Relaxed point defects in Ca3Si2O7 (P21/c)

Each is one defect in a periodic cell, named by the atoms that it adds and removes. Nearby atoms may have rearranged, and its site needn't be the most stable one. Unless it was free, the lattice is the bulk crystal's, which may come from another functional.

One interstitial N atom (Ca24NO56Si16, charge +3), loosely relaxed in r2SCAN:
97
Lattice="5.2063 0 -9.1866 7.8582 -8.89 0.0058 -7.8582 -8.89 -0.0058" pbc="T T T"
Ca 7.203 -12.825 -9.1
Ca 7.48 -3.774 -9.111
O 5.497 -14.718 -8.552
O 0.384 -7.982 -8.476
Si 4.559 -11.382 -8.3
O 8.193 -8.05 -8.268
O 5.399 -5.959 -8.28
Si 4.673 -2.563 -8.281
O 4.379 -9.776 -8.215
O 4.546 -0.953 -8.235
O 3.177 -12.087 -7.885
Ca 2.013 -9.687 -7.898
N 4.096 -5.709 -7.912
O 1.061 -5.349 -7.949
O 3.226 -3.186 -7.939
O 8.89 -5.391 -7.844
Ca 10.01 -9.763 -7.686
Ca -1.867 -8.189 -7.689
O 8.272 -11.321 -7.595
O 0.388 -11.201 -7.462
Ca 5.991 -8.371 -7.452
Si 0.754 -6.838 -7.402
Si 8.621 -6.876 -7.26
O 5.738 -11.898 -7.235
O 5.778 -3.115 -7.131
O 2.122 -7.513 -6.703
O 3.993 -5.519 -6.723
O 9.989 -7.533 -6.562
Si 7.115 -11.309 -6.472
Si -0.794 -11.228 -6.354
O -0.391 -6.794 -6.262
Ca 1.775 -3.868 -6.261
Ca 1.814 -12.742 -6.214
Ca 5.714 -14.176 -6.05
O 7.522 -6.865 -6.062
O 6.862 -9.829 -5.888
O -3.177 -7.6 -5.897
O -1.209 -9.77 -5.833
Ca 6.13 -5.202 -5.756
O 4.486 -7.923 -5.634
Si 3.258 -15.885 -5.46
O 3.328 -14.274 -5.503
O 7.403 -12.483 -5.411
O -0.379 -12.353 -5.259
Si 2.924 -7.913 -5.327
O 2.387 -1.474 -5.336
O 2.391 -9.558 -5.207
Ca 8.447 -8.422 -4.56
Ca 0.085 -8.246 -4.575
Ca -3.097 -9.457 -4.544
Ca 5.321 -9.562 -4.326
O 2.771 -16.43 -3.999
O 2.166 -12.027 -4.048
O 2.329 -7.173 -4.034
O 1.983 -3.679 -3.894
Si 2.034 -2.057 -3.859
Si 2.11 -10.453 -3.806
O 5.469 -5.497 -3.747
O -2.105 -5.339 -3.747
Ca 3.306 -13.847 -3.171
O 6.512 -8.014 -3.171
O 0.663 -1.456 -3.25
O 0.731 -10.008 -3.137
O -1.616 -7.99 -3.117
Ca -0.38 -3.715 -3.129
Ca -0.217 -12.403 -2.955
O -2.089 -11.078 -2.954
Ca 3.282 -5.265 -2.957
O -4.609 -10.41 -2.867
O 3.398 -10 -2.865
O 5.745 -11.158 -2.726
Si 5.907 -6.604 -2.659
Si -2.018 -6.506 -2.651
Si -3.359 -11.061 -1.958
O -0.801 -14.667 -1.777
Si 4.421 -10.885 -1.836
O -3.322 -6.442 -1.713
O 1.719 -14.335 -1.628
Ca -4.832 -8.141 -1.58
O 4.67 -6.708 -1.614
O -0.813 -5.85 -1.613
Ca -0.835 -9.549 -1.474
O -3.786 -12.498 -1.354
O 3.707 -12.249 -1.392
Ca 7.189 -9.623 -1.448
Ca 3.012 -8.169 -1.289
O 1.817 -5.626 -1.208
O 0.74 -16.775 -1.009
Si 0.542 -15.174 -0.915
O -3.152 -9.843 -0.915
O 4.754 -9.753 -0.756
Si 0.499 -6.395 -0.827
O 0.642 -7.964 -0.737
O -0.127 -11.798 -0.606
O 0.054 -3.042 -0.538
Ca -2.675 -4.697 -0.341
Ca -2.321 -13.906 -0.07

One interstitial N atom (Ca24NO56Si16, charge -2, atomic moments summing to 0.8 μB), loosely relaxed in r2SCAN:
97
Lattice="5.2063 0 -9.1866 7.8582 -8.89 0.0058 -7.8582 -8.89 -0.0058" pbc="T T T"
Ca 7.469 -12.775 -9.11
Ca 7.515 -3.894 -9.103
O 5.272 -14.84 -8.595
O 5.317 -5.889 -8.534
Si 4.635 -11.385 -8.424
O 0.43 -7.944 -8.401
O 8.312 -7.942 -8.412
Si 4.697 -2.516 -8.403
O 4.458 -9.752 -8.349
O 4.54 -0.909 -8.34
O 3.167 -11.983 -8.055
O 1.189 -5.333 -7.917
O 9.088 -5.345 -7.868
O 3.311 -3.186 -7.942
Ca 2.156 -9.674 -7.774
Ca 10.049 -9.686 -7.746
Ca -1.88 -8.157 -7.662
O 0.431 -11.166 -7.601
O 8.419 -11.215 -7.58
Ca 5.984 -8.234 -7.648
N 5.887 -11.966 -7.476
Si 0.744 -6.772 -7.335
Si 8.619 -6.789 -7.329
O 5.842 -3.05 -7.311
Si 7.124 -11.261 -6.567
Si -0.729 -11.227 -6.481
O 2.013 -7.485 -6.495
O 9.803 -7.579 -6.42
O -0.471 -6.702 -6.272
O 7.376 -6.725 -6.29
Ca 1.898 -3.764 -6.188
Ca 2.117 -12.536 -6.137
Ca 5.697 -5.213 -6.082
Ca 5.575 -13.924 -6.046
O 6.825 -9.755 -6.003
O -3.34 -7.714 -5.98
O -1.162 -9.771 -5.929
O 4.549 -7.752 -5.864
O 3.4 -5.386 -5.563
O 4.496 -11.925 -5.517
Si 3.166 -15.955 -5.406
O 3.233 -14.362 -5.447
O -0.412 -12.394 -5.424
O 7.532 -12.371 -5.445
Si 3.205 -6.993 -5.424
O 2.209 -10.154 -5.271
O 2.586 -1.498 -5.291
Ca 4.839 -9.808 -4.782
Ca 0.407 -8.354 -4.712
Ca 8.177 -8.374 -4.722
Ca -3.018 -9.423 -4.546
O 2.797 -16.455 -3.903
O 2.635 -7.323 -3.93
Si 1.982 -10.726 -3.767
O -2.149 -5.328 -3.783
O 5.689 -5.342 -3.819
Si 2.047 -1.926 -3.813
O 1.902 -12.335 -3.696
O 1.927 -3.534 -3.714
O 8.512 -10.158 -3.355
O -1.446 -7.966 -3.313
O 6.464 -7.968 -3.287
O 0.636 -10.087 -3.18
Ca -0.432 -3.613 -3.218
Ca 3.408 -13.935 -3.095
Ca -0.439 -12.469 -3.132
Ca 3.385 -5.118 -3.072
O -2.211 -11.001 -3.019
O 5.763 -10.984 -2.895
O 3.27 -10.219 -2.826
Si 6.026 -6.518 -2.767
O -4.678 -10.267 -2.73
Si -1.834 -6.51 -2.746
O -0.56 -14.679 -1.948
Si -3.39 -10.961 -1.913
Si 4.498 -10.923 -1.902
O -0.558 -5.806 -1.896
O -3.032 -6.555 -1.655
O 4.824 -6.556 -1.68
Ca 7.131 -9.542 -1.601
Ca -0.793 -9.515 -1.544
Ca -4.777 -8.055 -1.511
Ca 3.088 -8.054 -1.506
O -3.78 -12.426 -1.365
O 4.078 -12.382 -1.354
O 1.989 -14.562 -1.346
O 2.003 -5.676 -1.293
O 0.763 -16.846 -0.984
Si 0.601 -15.241 -0.888
O -3.095 -9.765 -0.874
O 0.75 -7.946 -0.919
O -0.267 -11.824 -0.805
O 4.774 -9.745 -0.839
Si 0.614 -6.342 -0.833
O 0.002 -2.978 -0.691
Ca -2.169 -13.825 -0.133
Ca -2.197 -4.962 -0.113

One interstitial N atom (Ca24NO56Si16, atomic moments summing to 0.7 μB), loosely relaxed in r2SCAN:
97
Lattice="5.2063 0 -9.1866 7.8582 -8.89 0.0058 -7.8582 -8.89 -0.0058" pbc="T T T"
Ca 7.463 -12.836 -9.087
Ca 7.457 -3.913 -9.118
O 5.327 -5.905 -8.552
O 5.41 -14.715 -8.524
Si 4.61 -11.42 -8.394
O 0.496 -7.989 -8.361
O 8.314 -7.995 -8.368
Si 4.632 -2.534 -8.366
O 4.496 -9.811 -8.313
O 4.512 -0.928 -8.283
O 3.237 -12.061 -7.857
O 1.191 -5.35 -7.868
O 9.034 -5.352 -7.875
O 3.252 -3.184 -7.859
Ca 2.166 -9.711 -7.739
Ca 10.032 -9.719 -7.723
Ca -1.785 -8.267 -7.692
Ca 5.971 -8.217 -7.674
O 0.432 -11.208 -7.556
O 8.29 -11.194 -7.54
O 5.824 -11.973 -7.391
Si 0.798 -6.809 -7.306
Si 8.61 -6.806 -7.324
O 5.825 -3.079 -7.332
Si -0.773 -11.261 -6.475
Si 7.056 -11.264 -6.497
O 2.055 -7.523 -6.45
O 9.873 -7.509 -6.436
O 7.387 -6.76 -6.271
O -0.405 -6.765 -6.226
Ca 5.739 -14.15 -6.092
Ca 1.839 -12.662 -6.143
O -3.191 -7.605 -6.081
Ca 5.678 -5.257 -6.055
Ca 1.849 -3.776 -6.138
O -1.163 -9.801 -5.917
O 6.585 -9.828 -5.944
O 4.615 -7.627 -5.912
Si 3.308 -15.834 -5.596
O 3.36 -14.237 -5.54
O 3.349 -5.364 -5.494
O -0.462 -12.438 -5.42
O 7.368 -12.443 -5.443
Si 3.236 -6.972 -5.411
O 2.486 -10.337 -5.24
O 2.494 -1.43 -5.244
Ca 0.4 -8.37 -4.675
Ca 8.043 -8.432 -4.738
Ca -3.005 -9.409 -4.545
Ca 4.767 -9.437 -4.52
N 3.162 -16.453 -3.95
O 2.798 -7.455 -3.916
Si 2.01 -10.818 -3.754
O -2.18 -5.367 -3.802
O 5.703 -5.365 -3.771
Si 1.995 -1.922 -3.769
O 1.896 -12.428 -3.69
O 1.886 -3.537 -3.713
O 1.91 -16.401 -3.467
O 0.615 -10.172 -3.291
O 8.427 -10.211 -3.324
O -1.434 -7.984 -3.301
O 6.35 -8.01 -3.253
Ca -0.463 -3.616 -3.16
Ca -0.469 -12.524 -3.135
Ca 3.427 -13.954 -3.015
O -2.233 -11.019 -3.007
O 5.639 -11.028 -2.976
Ca 3.394 -5.107 -3.045
O -4.723 -10.287 -2.678
O 3.174 -10.271 -2.687
Si -1.839 -6.528 -2.735
Si 6.008 -6.533 -2.701
O -0.567 -14.731 -1.869
Si -3.408 -10.973 -1.892
Si 4.469 -10.967 -1.863
O -0.545 -5.811 -1.926
Ca -0.778 -9.556 -1.57
O -3.003 -6.555 -1.609
O 4.811 -6.55 -1.611
Ca 7.114 -9.553 -1.546
Ca 3.091 -8.063 -1.464
Ca -4.76 -8.074 -1.447
O 2.017 -14.587 -1.308
O -3.775 -12.437 -1.32
O 4.079 -12.426 -1.294
O 2.005 -5.705 -1.308
O 0.739 -7.971 -0.937
Si 0.609 -6.362 -0.856
O 0.729 -16.854 -0.835
Si 0.629 -15.243 -0.822
O -3.062 -9.807 -0.834
O 4.809 -9.794 -0.815
O -0.208 -11.896 -0.715
O -0.139 -3.01 -0.677
Ca -2.19 -13.836 -0.097
Ca -2.173 -4.975 -0.075

One interstitial N atom (Ca24NO56Si16, charge +2, atomic moments summing to 0.7 μB), loosely relaxed in r2SCAN:
97
Lattice="5.2063 0 -9.1866 7.8582 -8.89 0.0058 -7.8582 -8.89 -0.0058" pbc="T T T"
Ca 7.245 -12.837 -9.092
Ca 7.429 -3.856 -9.1
O 5.43 -14.718 -8.559
O 0.377 -7.969 -8.456
Si 4.568 -11.389 -8.314
O 8.206 -8.027 -8.297
O 5.584 -5.849 -8.33
Si 4.659 -2.523 -8.298
O 4.387 -9.785 -8.242
O 4.525 -0.91 -8.247
O 3.207 -3.128 -7.961
O 3.193 -12.089 -7.864
Ca 2.017 -9.685 -7.895
O 1.071 -5.365 -7.905
O 8.93 -5.382 -7.862
N 3.94 -6.043 -7.778
Ca 10.001 -9.734 -7.707
Ca -1.889 -8.171 -7.679
O 8.291 -11.321 -7.608
O 0.384 -11.201 -7.486
Ca 5.928 -8.27 -7.493
Si 0.73 -6.844 -7.357
O 5.759 -11.897 -7.258
Si 8.61 -6.857 -7.278
O 5.755 -3.049 -7.144
O 3.843 -5.513 -6.664
O 2.014 -7.582 -6.575
Si 7.129 -11.283 -6.493
O 9.966 -7.517 -6.543
Si -0.798 -11.209 -6.38
O -0.45 -6.779 -6.252
Ca 1.821 -3.84 -6.275
Ca 1.797 -12.744 -6.211
O 7.509 -6.823 -6.083
Ca 5.699 -14.148 -6.027
O 6.871 -9.792 -5.944
O -3.202 -7.598 -5.889
Ca 6.029 -5.181 -5.904
O -1.193 -9.749 -5.838
O 4.466 -8.03 -5.621
O 3.332 -14.257 -5.487
Si 3.242 -15.869 -5.45
O 7.4 -12.441 -5.407
O -0.41 -12.359 -5.303
Si 2.923 -7.989 -5.272
O 2.411 -1.45 -5.339
O 2.369 -9.636 -5.181
Ca 8.435 -8.401 -4.604
Ca 0.102 -8.249 -4.571
Ca -3.089 -9.439 -4.536
Ca 5.362 -9.609 -4.332
O 2.75 -16.399 -3.985
O 2.108 -12.093 -3.997
O 2.384 -7.272 -3.941
O 1.996 -3.654 -3.903
Si 2.03 -2.03 -3.868
Si 2.086 -10.513 -3.775
O 5.524 -5.478 -3.804
O -2.079 -5.335 -3.735
O 0.644 -1.437 -3.288
O 6.532 -8.01 -3.204
Ca 3.335 -13.868 -3.135
O 0.705 -10.04 -3.131
O -1.597 -7.98 -3.124
Ca -0.358 -3.725 -3.116
Ca -0.298 -12.41 -3.012
O -2.131 -11.058 -2.963
Ca 3.315 -5.252 -2.996
O -4.638 -10.374 -2.851
O 3.384 -10.069 -2.848
O 5.754 -11.177 -2.722
Si 5.944 -6.586 -2.709
Si -1.965 -6.496 -2.626
Si -3.388 -11.034 -1.947
O -0.742 -14.655 -1.838
Si 4.437 -10.914 -1.816
O -3.28 -6.446 -1.698
O 1.798 -14.415 -1.551
Ca -4.837 -8.093 -1.562
O 4.718 -6.68 -1.65
O -0.771 -5.841 -1.602
Ca 7.186 -9.618 -1.462
Ca -0.826 -9.528 -1.47
O -3.802 -12.476 -1.348
O 3.774 -12.296 -1.346
Ca 3.001 -8.124 -1.348
O 1.859 -5.649 -1.306
O 0.724 -16.789 -0.984
Si 0.543 -15.186 -0.905
O -3.159 -9.815 -0.911
O 4.762 -9.744 -0.775
O 0.653 -7.951 -0.763
Si 0.547 -6.358 -0.744
O -0.143 -11.836 -0.621
O 0.052 -2.975 -0.561
Ca -2.558 -4.763 -0.257
Ca -2.295 -13.885 -0.093

One interstitial S atom (Ca24O56SSi16, charge -2), relaxed in r2SCAN:
97
Lattice="5.2063 0 -9.1866 7.8582 -8.89 0.0058 -7.8582 -8.89 -0.0058" pbc="T T T"
Ca 7.404 -12.801 -9.085
Ca 7.428 -3.938 -9.119
S 3.405 -7.402 -8.696
O 5.259 -14.882 -8.521
O 5.905 -5.689 -8.508
Si 4.672 -11.561 -8.359
O 8.27 -7.957 -8.389
Si 4.606 -2.495 -8.355
O 4.707 -9.979 -8.341
O 4.437 -0.885 -8.255
O 0.343 -8.006 -8.22
O 9.018 -5.325 -7.889
O 3.211 -3.178 -7.934
O 3.262 -12.113 -7.825
O 1.001 -5.308 -7.777
Ca 9.97 -9.669 -7.745
Ca 2.241 -9.625 -7.697
Ca 5.87 -8.151 -7.7
O 8.258 -11.174 -7.565
Ca -1.915 -8.205 -7.596
O 0.385 -11.172 -7.536
O 5.85 -12.083 -7.286
Si 8.593 -6.784 -7.34
O 5.741 -3.008 -7.251
Si 0.714 -6.8 -7.212
O 9.918 -7.487 -6.562
Si -0.812 -11.221 -6.451
Si 7.075 -11.25 -6.461
Ca 1.797 -12.628 -6.154
O 1.863 -7.453 -6.172
O -0.547 -6.758 -6.175
O 7.463 -6.745 -6.185
Ca 1.858 -3.763 -6.153
Ca 5.698 -5.265 -6.103
Ca 5.659 -14.146 -6.035
O -1.216 -9.773 -5.854
O 6.627 -9.803 -5.914
O -3.293 -7.593 -5.834
O 4.616 -7.617 -5.832
O 3.299 -14.222 -5.499
O 3.362 -5.34 -5.488
Si 3.148 -15.833 -5.435
O -0.49 -12.399 -5.396
O 7.459 -12.376 -5.382
Si 3.228 -6.951 -5.368
O 2.413 -10.302 -5.254
O 2.461 -1.371 -5.284
Ca 8.25 -8.352 -4.681
Ca 0.311 -8.332 -4.614
Ca -3.03 -9.367 -4.468
Ca 4.847 -9.381 -4.479
O 2.579 -16.281 -3.981
Si 1.977 -10.749 -3.75
O 2.926 -7.412 -3.83
O 5.734 -5.348 -3.784
O -2.063 -5.228 -3.816
Si 2.032 -1.875 -3.793
O 1.832 -12.358 -3.684
O 1.947 -3.48 -3.746
O 8.497 -10.145 -3.281
O 6.418 -7.997 -3.274
O 0.619 -10.091 -3.197
O -1.48 -7.887 -3.245
Ca 3.276 -13.971 -3.088
Ca -0.47 -12.471 -3.092
Ca 3.438 -5.073 -3.086
Ca -0.389 -3.606 -3.112
O -2.171 -10.959 -2.931
O 5.68 -11.026 -2.921
O -4.637 -10.24 -2.754
O 3.214 -10.226 -2.758
Si 6.039 -6.526 -2.729
Si -1.871 -6.404 -2.73
O -0.518 -14.749 -1.92
Si -3.398 -10.986 -1.877
Si 4.448 -10.945 -1.877
O -3.24 -6.4 -1.892
O -0.65 -5.711 -1.785
O 4.866 -6.553 -1.615
O 1.935 -5.578 -1.552
Ca 7.115 -9.552 -1.535
Ca 3.093 -8.013 -1.503
O -3.765 -12.463 -1.359
Ca -0.857 -9.321 -1.403
O 3.961 -12.378 -1.33
Ca -4.666 -8.035 -1.281
O 1.991 -14.597 -1.239
O 0.854 -7.869 -1.005
O 0.783 -16.893 -0.902
Si 0.605 -15.29 -0.817
O -3.155 -9.873 -0.762
O 4.778 -9.769 -0.829
Si 0.647 -6.271 -0.847
O -0.06 -2.886 -0.654
O -0.147 -12.157 -0.635
Ca -2.189 -13.876 -0.079
Ca -2.43 -4.985 -0.111

One interstitial S atom (Ca24O56SSi16), loosely relaxed in r2SCAN:
97
Lattice="5.2063 0 -9.1866 7.8582 -8.89 0.0058 -7.8582 -8.89 -0.0058" pbc="T T T"
Ca 7.274 -12.821 -9.083
Ca 7.394 -3.91 -9.133
O 5.732 -5.769 -8.682
O 5.503 -14.77 -8.447
O 8.252 -7.988 -8.387
Si 4.59 -11.425 -8.298
O 0.458 -7.971 -8.333
Si 4.59 -2.534 -8.335
O 4.478 -0.918 -8.261
O 4.492 -9.82 -8.238
S 4.215 -6.374 -8.09
O 1.046 -5.309 -7.852
O 8.969 -5.349 -7.898
O 3.145 -3.123 -7.946
O 3.189 -12.061 -7.84
Ca 2.113 -9.694 -7.695
Ca 9.97 -9.723 -7.745
O 0.313 -11.218 -7.588
O 8.233 -11.23 -7.593
Ca -1.835 -8.254 -7.603
Ca 6.011 -8.304 -7.542
Si 0.778 -6.794 -7.276
Si 8.59 -6.814 -7.339
O 5.759 -11.96 -7.227
O 5.697 -3.1 -7.222
Si -0.843 -11.274 -6.454
Si 7.096 -11.284 -6.452
O 9.895 -7.51 -6.533
O 2.124 -7.442 -6.498
Ca 1.777 -12.671 -6.155
O -0.394 -6.806 -6.158
O 7.418 -6.78 -6.217
Ca 5.715 -14.189 -6.055
Ca 1.884 -3.818 -6.135
O -1.22 -9.815 -5.88
O 6.748 -9.82 -5.869
O -3.261 -7.621 -5.91
Ca 5.691 -5.277 -5.905
O 3.328 -14.245 -5.557
O 4.609 -7.699 -5.557
Si 3.198 -15.852 -5.472
O 7.441 -12.451 -5.403
O -0.491 -12.432 -5.389
O 2.207 -10.288 -5.33
Si 3.189 -6.992 -5.281
O 3.358 -5.374 -5.316
O 2.444 -1.421 -5.265
Ca 0.398 -8.402 -4.631
Ca 8.324 -8.335 -4.644
Ca -3.03 -9.406 -4.508
Ca 5.034 -9.485 -4.414
O 2.696 -16.305 -3.985
O 2.525 -7.433 -3.865
Si 1.973 -10.788 -3.805
O -2.17 -5.322 -3.796
Si 2.02 -1.896 -3.764
O 1.886 -12.399 -3.743
O 5.796 -5.33 -3.679
O 1.92 -3.5 -3.677
O 8.492 -10.143 -3.254
O -1.478 -7.985 -3.273
O 0.633 -10.181 -3.159
O 6.502 -7.987 -3.202
Ca 3.324 -14.012 -3.117
Ca -0.432 -12.485 -3.083
Ca -0.394 -3.649 -3.134
Ca 3.47 -5.039 -3.034
O -2.187 -11.007 -2.931
O 3.27 -10.224 -2.907
O 5.705 -11.112 -2.84
Si -1.873 -6.512 -2.753
O -4.649 -10.231 -2.732
Si 6.058 -6.539 -2.646
Si -3.396 -10.942 -1.858
Si 4.398 -10.949 -1.899
O -0.575 -5.818 -1.918
O -0.592 -14.721 -1.733
O -3.116 -6.522 -1.722
O 4.808 -6.588 -1.624
Ca 7.122 -9.584 -1.491
Ca -0.792 -9.519 -1.488
Ca 3.087 -8.079 -1.513
O 2.05 -5.685 -1.465
O 3.812 -12.347 -1.37
Ca -4.772 -8.057 -1.43
O 1.991 -14.618 -1.339
O -3.795 -12.396 -1.287
O 0.78 -7.975 -0.986
Si 0.695 -6.386 -1.04
O 4.712 -9.769 -0.852
O 0.753 -16.883 -0.842
Si 0.64 -15.276 -0.768
O -3.089 -9.768 -0.8
O -0.161 -11.923 -0.597
O -0.083 -2.983 -0.626
Ca -2.572 -4.781 -0.252
Ca -2.257 -13.829 -0.073

One interstitial S atom (Ca24O56SSi16, charge +2), loosely relaxed in r2SCAN:
97
Lattice="5.2063 0 -9.1866 7.8582 -8.89 0.0058 -7.8582 -8.89 -0.0058" pbc="T T T"
Ca 2.764 -4.584 -9.187
Ca 7.329 -12.803 -9.075
O 4.718 -6.255 -9.101
Ca 7.71 -3.887 -9.014
O 5.405 -14.724 -8.561
Si 4.587 -2.554 -8.351
Si 4.609 -11.396 -8.344
O 4.538 -9.786 -8.296
O 8.429 -8.003 -8.306
O 0.49 -7.941 -8.345
O 4.544 -0.95 -8.35
O 3.222 -12.02 -7.838
O 9.126 -5.356 -7.818
O 1.088 -5.293 -7.789
Ca 2.191 -9.669 -7.664
Ca -1.896 -8.223 -7.664
Ca 10.026 -9.723 -7.639
Ca 6.122 -8.332 -7.631
O 3.259 -3.094 -7.61
O 0.468 -11.159 -7.48
O 8.254 -11.203 -7.498
O 5.898 -3.145 -7.498
O 5.787 -11.957 -7.304
Si 0.712 -6.77 -7.254
Si 8.635 -6.788 -7.264
Si -0.815 -11.269 -6.504
Si 7.043 -11.266 -6.427
O 7.287 -6.701 -6.369
O 1.91 -7.449 -6.278
O 9.739 -7.481 -6.202
O -0.557 -6.777 -6.239
Ca 5.619 -14.128 -6.075
Ca 1.857 -12.644 -6.111
O 4.543 -7.584 -6.092
O -1.311 -9.839 -5.965
O -3.358 -7.654 -6.008
Ca 1.783 -3.788 -6.011
O 6.641 -9.801 -5.869
Ca 5.651 -5.209 -5.909
O 3.322 -14.248 -5.459
O -0.545 -12.446 -5.44
O 7.328 -12.445 -5.368
Si 3.233 -6.944 -5.393
O 3.338 -5.331 -5.425
Si 3.209 -15.856 -5.344
O 2.469 -10.28 -5.246
O 2.388 -1.414 -5.154
Ca 0.258 -8.467 -4.78
Ca 8.149 -8.439 -4.656
Ca -3.154 -9.457 -4.56
Ca 4.738 -9.335 -4.519
O 3.056 -7.458 -3.855
O 2.992 -16.318 -3.79
Si 1.982 -10.773 -3.77
O 1.85 -12.385 -3.716
O -2.323 -5.358 -3.702
O 5.68 -5.313 -3.7
Si 1.966 -1.928 -3.666
O 1.853 -3.536 -3.595
O 0.555 -10.174 -3.352
O -1.594 -8.09 -3.39
O 6.376 -7.963 -3.275
Ca -0.492 -12.489 -3.158
O 8.429 -10.174 -3.179
Ca 3.292 -13.942 -3.079
Ca -0.513 -3.563 -3.109
O -2.221 -10.98 -2.981
O 5.566 -10.998 -2.996
Ca 3.403 -5.111 -2.982
Si -1.694 -6.58 -2.93
O 3.114 -10.23 -2.678
Si 6.051 -6.502 -2.677
O -4.713 -10.283 -2.625
O -0.185 -6.05 -2.502
O -0.464 -14.703 -1.939
Si 4.395 -10.962 -1.887
Si -3.373 -10.947 -1.854
Ca -0.715 -9.634 -1.578
Ca 7.005 -9.525 -1.521
Ca -4.855 -8.133 -1.453
O 4.918 -6.537 -1.523
Ca 3.276 -8.111 -1.405
O -2.572 -6.572 -1.417
O 2.102 -14.669 -1.279
O -3.695 -12.425 -1.292
O 3.943 -12.411 -1.332
Si 0.685 -6.53 -1.192
O 0.96 -8.093 -1.08
O 1.983 -5.646 -1.092
O 0.731 -16.87 -0.898
Si 0.662 -15.257 -0.847
O 4.766 -9.854 -0.774
O -3.061 -9.758 -0.8
O -0.169 -11.903 -0.651
O -0.538 -3.172 -0.673
S -1.75 -7.333 -0.176
Ca -2.081 -13.849 -0.037

One interstitial S atom (Ca24O56SSi16, charge +4), loosely relaxed in r2SCAN:
97
Lattice="5.2063 0 -9.1866 7.8582 -8.89 0.0058 -7.8582 -8.89 -0.0058" pbc="T T T"
Ca 7.496 -3.867 -9.149
S 8.172 -9.767 -8.797
O 5.561 -14.778 -8.53
O 8.234 -8.269 -8.455
O 5.121 -5.855 -8.501
Si 4.756 -2.641 -8.468
O 4.714 -1.014 -8.466
Si 4.659 -11.427 -8.403
O 0.474 -7.893 -8.416
O 4.445 -9.838 -8.297
O 9.001 -5.515 -7.999
O 3.302 -3.132 -7.951
O 1.052 -5.229 -7.852
O 3.445 -12.236 -7.748
Ca 2.132 -9.637 -7.71
Ca -1.744 -8.277 -7.684
Ca 5.573 -8.063 -7.602
O 6.052 -11.815 -7.494
O 0.518 -11.254 -7.515
O 8.428 -10.561 -7.484
O 5.896 -3.132 -7.358
Si 8.562 -6.851 -7.302
Si 0.717 -6.727 -7.332
Ca 10.813 -9.636 -7.19
Si -0.722 -11.298 -6.468
O 9.718 -7.64 -6.459
O 2.035 -7.389 -6.538
Si 7.017 -11.077 -6.404
O 7.255 -6.865 -6.419
O -0.493 -6.755 -6.251
Ca 5.658 -14.122 -6.174
Ca 1.916 -12.649 -6.117
O -3.502 -7.974 -6.132
Ca 1.959 -3.78 -6.123
Ca 5.667 -5.189 -6
O -1.144 -9.834 -5.933
O 6.552 -9.662 -5.892
O 4.511 -7.616 -5.726
O 3.343 -14.406 -5.623
Si 3.159 -15.992 -5.477
O 7.561 -12.245 -5.51
O 3.387 -5.291 -5.466
O -0.431 -12.47 -5.395
Si 3.127 -6.881 -5.402
O 2.561 -10.257 -5.21
O 2.756 -1.639 -5.203
Ca 0.35 -8.316 -4.71
Ca 8.156 -8.231 -4.582
Ca -2.904 -9.472 -4.448
Ca 4.797 -9.391 -4.42
O 2.719 -16.404 -3.981
O 2.486 -7.282 -3.965
O -2.163 -5.296 -3.884
Si 2.029 -10.743 -3.755
O 1.946 -12.351 -3.696
O 5.729 -5.413 -3.731
Si 2.091 -1.96 -3.747
O 1.857 -3.552 -3.647
O 8.544 -10.121 -3.456
O -1.478 -7.94 -3.328
O 0.689 -10.038 -3.241
O 6.37 -8.064 -3.19
Ca 3.338 -14.065 -3.145
Ca -0.44 -12.563 -3.094
Ca -0.411 -3.661 -3.135
Ca 3.415 -5.022 -3.025
O -2.161 -11.036 -2.925
Si -1.88 -6.469 -2.797
Si 5.918 -6.607 -2.663
O 5.693 -10.926 -2.578
O -4.667 -10.314 -2.634
O 3.219 -10.19 -2.636
O -0.649 -5.757 -1.909
Si 4.332 -11.061 -1.792
Si -3.352 -10.986 -1.827
Ca 2.683 -7.827 -1.844
O -0.735 -14.837 -1.716
O 4.632 -6.675 -1.681
O -3.108 -6.506 -1.74
Ca 7.36 -9.639 -1.607
Ca -0.783 -9.527 -1.561
O 1.869 -14.633 -1.542
Ca -4.742 -8.092 -1.504
O -3.713 -12.458 -1.271
O 1.897 -5.679 -1.259
O 3.895 -12.467 -1.237
O 0.805 -16.918 -0.905
Si 0.592 -15.332 -0.865
O -3.046 -9.797 -0.788
O 0.617 -7.884 -0.822
Si 0.466 -6.264 -0.791
O 0.033 -3.101 -0.755
O -0.141 -11.921 -0.706
O 4.329 -9.95 -0.337
Ca -2.206 -13.871 -0.096
Ca -2.311 -5.022 -0.072
Ca 2.03 -13.05 -0.015
